Relaxed structures from a DFT study of cyclo[CH2CH2CH2CH2CHCH] adsorbed on Ru(10-11)

They can include metastable forms and reference structures, such as a clean host or a free molecule. Learned potentials proposed many of the starting structures, and made any amorphous part.

A slab (C6H10Ru56), relaxed in rev-vdW-DF2 with the first 28 atoms held:
72
Lattice="9.7555 0 0 -4.8777 9.4871 0 0 0 25" pbc="T T F"
Ru 3.493 0 6
Ru 8.371 1.355 6
Ru 3.493 2.711 6
Ru -1.385 4.066 6
Ru 3.493 5.421 6
Ru -1.385 6.777 6
Ru 3.493 8.132 6
Ru 0.866 0 6.343
Ru 5.743 1.355 6.343
Ru 0.866 2.711 6.343
Ru 5.744 4.066 6.343
Ru 0.866 5.421 6.343
Ru 5.744 6.777 6.343
Ru 0.866 8.132 6.343
Ru 7.241 0 8.058
Ru 2.363 1.355 8.058
Ru 7.241 2.711 8.058
Ru 2.363 4.066 8.058
Ru -2.515 5.421 8.058
Ru 2.363 6.777 8.058
Ru -2.515 8.132 8.058
Ru 4.614 0 8.401
Ru -0.264 1.355 8.401
Ru 4.614 2.711 8.401
Ru -0.264 4.066 8.401
Ru 4.614 5.421 8.401
Ru -0.264 6.777 8.401
Ru 4.614 8.132 8.401
Ru 1.219 5.434 10.119
Ru 1.233 8.131 10.148
Ru 1.221 0.009 10.157
Ru 6.099 1.364 10.155
Ru 1.231 2.724 10.158
Ru 6.097 4.08 10.156
Ru 6.108 6.772 10.167
Ru 8.353 0.006 10.485
Ru 3.468 1.364 10.484
Ru 8.356 2.713 10.48
Ru 3.461 4.086 10.494
Ru -1.397 5.424 10.482
Ru 3.489 6.786 10.483
Ru -1.409 8.141 10.487
Ru 0.136 1.367 12.143
Ru 5.035 2.694 12.12
Ru 0.098 4.071 12.135
Ru 0.155 6.772 12.138
Ru 5.029 8.153 12.134
Ru 0.14 9.486 12.14
Ru 5.009 5.432 12.211
Ru 2.352 0.009 12.429
Ru 7.232 1.356 12.428
Ru 7.242 4.062 12.431
Ru -2.499 6.79 12.438
Ru 2.346 8.148 12.431
Ru 2.368 2.715 12.471
Ru 2.323 5.425 12.533
H 4.74 4.884 14.076
H 3.154 3.232 14.231
C 3.682 5.33 14.2
C 2.671 4.272 14.319
H 3.303 7.432 14.604
H 0.678 3.897 15.074
C 3.672 6.53 15.147
H 0.949 6.36 15.262
C 1.634 4.312 15.434
H 4.71 6.778 15.424
C 1.446 5.715 16.01
H 1.981 3.636 16.241
C 2.8 6.313 16.387
H 0.782 5.664 16.887
H 2.677 7.272 16.913
H 3.317 5.629 17.085

A slab (C6H10Ru56), relaxed in rev-vdW-DF2 with the first 28 atoms held:
72
Lattice="9.7555 0 0 -4.8777 9.4871 0 0 0 25" pbc="T T F"
Ru 3.493 0 6
Ru 8.371 1.355 6
Ru 3.493 2.711 6
Ru -1.385 4.066 6
Ru 3.493 5.421 6
Ru -1.385 6.777 6
Ru 3.493 8.132 6
Ru 0.866 0 6.343
Ru 5.743 1.355 6.343
Ru 0.866 2.711 6.343
Ru 5.744 4.066 6.343
Ru 0.866 5.421 6.343
Ru 5.744 6.777 6.343
Ru 0.866 8.132 6.343
Ru 7.241 0 8.058
Ru 2.363 1.355 8.058
Ru 7.241 2.711 8.058
Ru 2.363 4.066 8.058
Ru -2.515 5.421 8.058
Ru 2.363 6.777 8.058
Ru -2.515 8.132 8.058
Ru 4.614 0 8.401
Ru -0.264 1.355 8.401
Ru 4.614 2.711 8.401
Ru -0.264 4.066 8.401
Ru 4.614 5.421 8.401
Ru -0.264 6.777 8.401
Ru 4.614 8.132 8.401
Ru 1.22 0.015 10.141
Ru 6.108 1.364 10.149
Ru 1.229 2.723 10.137
Ru 6.1 4.068 10.152
Ru 1.217 5.424 10.154
Ru 6.091 6.779 10.155
Ru 1.208 8.148 10.164
Ru 8.348 0.001 10.485
Ru 3.486 1.37 10.503
Ru 8.352 2.715 10.486
Ru 3.474 4.065 10.49
Ru -1.404 5.426 10.49
Ru 3.464 6.787 10.482
Ru -1.403 8.149 10.49
Ru 0.141 1.363 12.14
Ru 0.145 4.064 12.15
Ru 5.017 5.439 12.133
Ru 0.129 6.774 12.147
Ru 5.006 8.141 12.145
Ru 5.009 0 12.182
Ru 5.033 2.719 12.227
Ru 7.263 4.112 12.431
Ru 2.33 5.442 12.422
Ru -2.539 6.79 12.425
Ru 2.36 8.106 12.425
Ru -2.568 9.468 12.413
Ru 7.296 1.338 12.453
Ru 2.34 2.709 12.484
H 4.608 0.552 14.073
C 5.072 1.601 14.08
C 4.028 2.63 14.172
H 2.994 2.141 14.28
H 7.266 1.317 14.487
H 4.5 4.721 14.54
H 6.889 3.743 14.819
C 6.298 1.658 14.98
C 4.195 3.822 15.116
C 6.533 3.032 15.601
H 3.216 4.07 15.556
H 6.182 0.896 15.775
C 5.24 3.572 16.208
H 7.341 2.969 16.346
H 5.431 4.509 16.753
H 4.851 2.844 16.944

A slab (C6H10Ru56), relaxed in rev-vdW-DF2 with the first 28 atoms held:
72
Lattice="9.7555 0 0 -4.8777 9.4871 0 0 0 25" pbc="T T F"
Ru 3.493 0 6
Ru 8.371 1.355 6
Ru 3.493 2.711 6
Ru -1.385 4.066 6
Ru 3.493 5.421 6
Ru -1.385 6.777 6
Ru 3.493 8.132 6
Ru 0.866 0 6.343
Ru 5.743 1.355 6.343
Ru 0.866 2.711 6.343
Ru 5.744 4.066 6.343
Ru 0.866 5.421 6.343
Ru 5.744 6.777 6.343
Ru 0.866 8.132 6.343
Ru 7.241 0 8.058
Ru 2.363 1.355 8.058
Ru 7.241 2.711 8.058
Ru 2.363 4.066 8.058
Ru -2.515 5.421 8.058
Ru 2.363 6.777 8.058
Ru -2.515 8.132 8.058
Ru 4.614 0 8.401
Ru -0.264 1.355 8.401
Ru 4.614 2.711 8.401
Ru -0.264 4.066 8.401
Ru 4.614 5.421 8.401
Ru -0.264 6.777 8.401
Ru 4.614 8.132 8.401
Ru 1.219 0.012 10.12
Ru 1.229 2.709 10.146
Ru 6.105 1.35 10.169
Ru 6.098 4.075 10.158
Ru 1.222 5.431 10.154
Ru 6.109 6.79 10.156
Ru 1.22 8.146 10.157
Ru 8.359 0.004 10.482
Ru 3.486 1.364 10.485
Ru 8.343 2.719 10.487
Ru 3.476 4.071 10.485
Ru -1.41 5.428 10.483
Ru 3.479 6.78 10.48
Ru -1.418 8.149 10.492
Ru 0.156 1.352 12.138
Ru 5.024 2.73 12.139
Ru 0.138 4.065 12.139
Ru 5.015 5.434 12.142
Ru 0.158 6.758 12.118
Ru 4.978 8.138 12.135
Ru 5.009 0.006 12.205
Ru 7.257 1.369 12.438
Ru 2.341 2.732 12.421
Ru 7.227 4.074 12.43
Ru 2.355 5.42 12.428
Ru 2.365 8.128 12.431
Ru 2.33 0.012 12.541
Ru -2.512 6.779 12.475
H -0.14 8.915 14.034
H -1.692 7.254 14.221
C -1.197 9.359 14.205
C -2.197 8.288 14.302
H 4.036 1.93 14.768
H -4.239 8.656 14.943
C 3.735 0.98 15.246
H 1.646 1.56 15.345
C -3.281 8.328 15.385
H -3.454 7.302 15.747
H 4.541 0.731 15.965
C 2.421 1.137 16.013
C -2.923 9.268 16.541
H 2.563 1.856 16.835
H -2.118 8.821 17.153
H -3.799 9.382 17.198

A slab (C6H10Ru56), relaxed in rev-vdW-DF2 with the first 28 atoms held:
72
Lattice="9.7555 0 0 -4.8777 9.4871 0 0 0 25" pbc="T T F"
Ru 3.493 0 6
Ru 8.371 1.355 6
Ru 3.493 2.711 6
Ru -1.385 4.066 6
Ru 3.493 5.421 6
Ru -1.385 6.777 6
Ru 3.493 8.132 6
Ru 0.866 0 6.343
Ru 5.743 1.355 6.343
Ru 0.866 2.711 6.343
Ru 5.744 4.066 6.343
Ru 0.866 5.421 6.343
Ru 5.744 6.777 6.343
Ru 0.866 8.132 6.343
Ru 7.241 0 8.058
Ru 2.363 1.355 8.058
Ru 7.241 2.711 8.058
Ru 2.363 4.066 8.058
Ru -2.515 5.421 8.058
Ru 2.363 6.777 8.058
Ru -2.515 8.132 8.058
Ru 4.614 0 8.401
Ru -0.264 1.355 8.401
Ru 4.614 2.711 8.401
Ru -0.264 4.066 8.401
Ru 4.614 5.421 8.401
Ru -0.264 6.777 8.401
Ru 4.614 8.132 8.401
Ru 1.219 5.434 10.12
Ru 1.233 8.131 10.148
Ru 1.221 0.009 10.157
Ru 6.099 1.364 10.155
Ru 1.231 2.724 10.158
Ru 6.098 4.08 10.156
Ru 6.108 6.772 10.167
Ru 8.353 0.006 10.485
Ru 3.468 1.364 10.483
Ru 8.356 2.713 10.48
Ru 3.461 4.085 10.493
Ru -1.397 5.424 10.481
Ru 3.489 6.786 10.483
Ru -1.409 8.141 10.487
Ru 0.136 1.367 12.143
Ru 5.035 2.694 12.119
Ru 0.099 4.071 12.135
Ru 0.156 6.771 12.138
Ru 5.028 8.153 12.134
Ru 0.14 9.486 12.14
Ru 5.01 5.431 12.21
Ru 2.352 0.009 12.429
Ru 7.233 1.356 12.428
Ru 7.242 4.062 12.431
Ru -2.499 6.79 12.438
Ru 2.346 8.148 12.431
Ru 2.368 2.714 12.471
Ru 2.324 5.426 12.534
H 4.747 4.875 14.067
H 3.162 3.228 14.225
C 3.691 5.325 14.195
C 2.679 4.268 14.316
H 3.313 7.423 14.613
H 0.688 3.898 15.082
C 3.689 6.521 15.148
H 0.971 6.356 15.288
C 1.65 4.304 15.438
H 4.731 6.767 15.415
C 1.473 5.703 16.028
H 1.998 3.62 16.237
C 2.833 6.294 16.397
H 0.815 5.648 16.909
H 2.717 7.248 16.933
H 3.356 5.602 17.082

A slab (C6H10Ru56), relaxed in rev-vdW-DF2 with the first 28 atoms held:
72
Lattice="9.7555 0 0 -4.8777 9.4871 0 0 0 25" pbc="T T F"
Ru 3.493 0 6
Ru 8.371 1.355 6
Ru 3.493 2.711 6
Ru -1.385 4.066 6
Ru 3.493 5.421 6
Ru -1.385 6.777 6
Ru 3.493 8.132 6
Ru 0.866 0 6.343
Ru 5.743 1.355 6.343
Ru 0.866 2.711 6.343
Ru 5.744 4.066 6.343
Ru 0.866 5.421 6.343
Ru 5.744 6.777 6.343
Ru 0.866 8.132 6.343
Ru 7.241 0 8.058
Ru 2.363 1.355 8.058
Ru 7.241 2.711 8.058
Ru 2.363 4.066 8.058
Ru -2.515 5.421 8.058
Ru 2.363 6.777 8.058
Ru -2.515 8.132 8.058
Ru 4.614 0 8.401
Ru -0.264 1.355 8.401
Ru 4.614 2.711 8.401
Ru -0.264 4.066 8.401
Ru 4.614 5.421 8.401
Ru -0.264 6.777 8.401
Ru 4.614 8.132 8.401
Ru 1.22 0.013 10.147
Ru 1.222 2.721 10.149
Ru 6.109 6.786 10.145
Ru 1.217 8.133 10.148
Ru 6.099 1.363 10.151
Ru 6.108 4.076 10.155
Ru 1.231 5.425 10.152
Ru 8.348 0.005 10.479
Ru 3.487 1.366 10.492
Ru 8.346 2.718 10.488
Ru 3.504 4.066 10.498
Ru -1.408 5.425 10.485
Ru 3.499 6.769 10.488
Ru -1.403 8.137 10.493
Ru 0.128 1.364 12.145
Ru 0.138 4.064 12.132
Ru 0.137 6.774 12.142
Ru 5.005 8.163 12.14
Ru 0.131 9.483 12.147
Ru 5.014 2.682 12.175
Ru 4.984 5.461 12.18
Ru 2.337 0.023 12.421
Ru 7.239 1.291 12.417
Ru 2.331 2.711 12.422
Ru 2.328 5.425 12.423
Ru -2.504 6.838 12.427
Ru 2.337 8.124 12.42
Ru 7.257 4.046 12.538
H -1.633 4.02 14.131
C 5.816 3.991 14.267
C 4.989 5.201 14.324
H 5.239 3.038 14.358
H 3.922 4.951 14.478
H -2.289 6.721 14.496
C 7.176 3.936 14.895
H 5.026 7.301 14.882
C 5.423 6.337 15.242
H 7.385 2.941 15.315
C -2.826 6.407 15.439
C -2.264 5.065 15.888
H -1.176 5.125 16.045
H 4.961 6.165 16.236
H -2.562 7.201 16.155
H 7.035 4.796 16.858
